Relaxed structures: P63/mmc MoSe2(0001) on I4/mmm Bi2O2Se(112)

4 cells of MoSe2(0001) on 1 of Bi2O2Se(112), with [1-100] along [1-10]; the film is strained by +1.2% and −4.2% in the plane and +1.1% along its normal. The learned potential PET-MAD placed the film on the substrate, for up to three pairs of terminations. DFT then relaxed up to 6 Å on each side of the interface, with the rest of the substrate held and the rest of the film rigid, and the same atoms of each slab alone.

The interface (18 Bi, 16 Mo, 18 O and 41 Se atoms), relaxed in r2SCAN+rVV10:
93
Lattice="5.4935 0 0 0 6.7008 0 0 0 60.48" pbc="T T F"
Bi 2.745 0.804 6.853
Se 5.486 2.231 7.214
O 1.435 5.794 7.191
O 4.054 5.794 7.19
Bi 2.744 4.15 7.825
Bi 5.492 6.309 8.777
Se 2.746 1.183 9.578
O 1.396 4.517 9.596
O 4.093 4.517 9.593
Bi 0.001 2.854 10.279
Bi 2.747 5.119 11.375
Se 0 0.055 12.11
O 1.373 3.405 12.11
O 4.12 3.405 12.11
Bi 2.747 1.692 12.846
Bi 0 3.993 13.88
O 1.373 2.279 14.616
O 4.12 2.279 14.616
Se 2.747 5.63 14.616
Bi 0 0.566 15.352
Bi 2.747 2.867 16.386
O 1.373 1.153 17.121
O 4.12 1.153 17.121
Se 0 4.504 17.121
Bi 2.747 6.141 17.857
Bi 0 1.741 18.891
O 1.373 0.027 19.627
O 4.12 0.027 19.627
Se 2.747 3.378 19.627
Bi 0 5.015 20.362
Bi 2.747 0.615 21.396
Se 0 2.252 22.132
O 1.373 5.602 22.132
O 4.12 5.602 22.132
Bi 2.746 3.937 22.839
Bi 0 6.171 23.988
Se 2.747 1.102 24.66
O 1.399 4.5 24.655
O 4.094 4.499 24.657
Bi 5.492 2.737 25.458
Bi 2.746 4.873 26.421
Se 0.007 0.046 27.041
O 1.43 3.222 27.052
O 4.062 3.224 27.061
Bi 2.747 1.522 27.394
Se 5.185 1.383 30.37
Se 2.449 3.053 30.385
Se 5.188 4.72 30.359
Se 2.443 6.383 30.374
Mo 1.546 1.369 32.041
Mo 1.538 4.721 32.048
Mo 4.301 6.396 32.041
Mo 4.3 3.053 32.055
Se 5.191 1.37 33.719
Se 2.438 3.044 33.719
Se 5.188 4.728 33.726
Se 2.443 6.397 33.714
Se 1.58 1.37 36.921
Se 4.327 3.046 36.921
Se 1.58 4.721 36.921
Se 4.327 6.396 36.921
Mo 5.221 1.37 38.596
Mo 2.475 3.046 38.596
Mo 5.221 4.721 38.596
Mo 2.475 6.396 38.596
Se 1.579 1.371 40.271
Se 4.326 3.046 40.271
Se 1.579 4.721 40.271
Se 4.326 6.397 40.271
Se 5.236 1.371 43.55
Se 2.49 3.046 43.55
Se 5.236 4.721 43.55
Se 2.49 6.396 43.55
Mo 1.595 1.37 45.223
Mo 4.341 3.045 45.223
Mo 1.595 4.72 45.223
Mo 4.341 6.396 45.223
Se 5.238 1.369 46.897
Se 2.491 3.044 46.897
Se 5.238 4.72 46.897
Se 2.491 6.395 46.897
Se 1.572 1.373 50.208
Se 4.319 3.048 50.208
Se 1.572 4.723 50.208
Se 4.319 6.398 50.208
Mo 5.211 1.374 51.873
Mo 2.465 3.049 51.873
Mo 5.211 4.724 51.873
Mo 2.465 6.399 51.873
Se 1.572 1.375 53.544
Se 4.319 3.05 53.544
Se 1.572 4.725 53.544
Se 4.319 6.4 53.544

The strained slab of P63/mmc MoSe2(0001) alone (16 Mo and 32 Se atoms), relaxed in r2SCAN+rVV10:
48
Lattice="5.4935 0 0 0 6.7008 0 0 0 38.4" pbc="T T F"
Se 5.185 1.381 7.58
Se 2.438 3.057 7.58
Se 5.185 4.732 7.58
Se 2.438 6.407 7.58
Mo 1.543 1.381 9.252
Mo 4.29 3.057 9.252
Mo 1.543 4.732 9.251
Mo 4.29 6.407 9.252
Se 5.184 1.381 10.925
Se 2.437 3.056 10.925
Se 5.184 4.732 10.924
Se 2.437 6.407 10.925
Se 1.509 1.373 14.213
Se 4.256 3.049 14.213
Se 1.509 4.724 14.213
Se 4.256 6.399 14.213
Mo 5.151 1.374 15.887
Mo 2.404 3.049 15.887
Mo 5.151 4.724 15.887
Mo 2.404 6.399 15.887
Se 1.508 1.374 17.562
Se 4.255 3.049 17.562
Se 1.508 4.725 17.562
Se 4.255 6.4 17.562
Se 5.165 1.374 20.841
Se 2.419 3.049 20.841
Se 5.165 4.724 20.841
Se 2.419 6.399 20.841
Mo 1.524 1.373 22.514
Mo 4.271 3.048 22.514
Mo 1.524 4.723 22.514
Mo 4.271 6.399 22.514
Se 5.167 1.372 24.189
Se 2.42 3.048 24.189
Se 5.167 4.723 24.189
Se 2.42 6.398 24.189
Se 1.501 1.376 27.499
Se 4.248 3.051 27.499
Se 1.501 4.726 27.499
Se 4.248 6.402 27.499
Mo 5.14 1.377 29.164
Mo 2.394 3.052 29.164
Mo 5.14 4.727 29.164
Mo 2.394 6.402 29.164
Se 1.501 1.378 30.835
Se 4.248 3.053 30.835
Se 1.501 4.728 30.835
Se 4.248 6.403 30.835
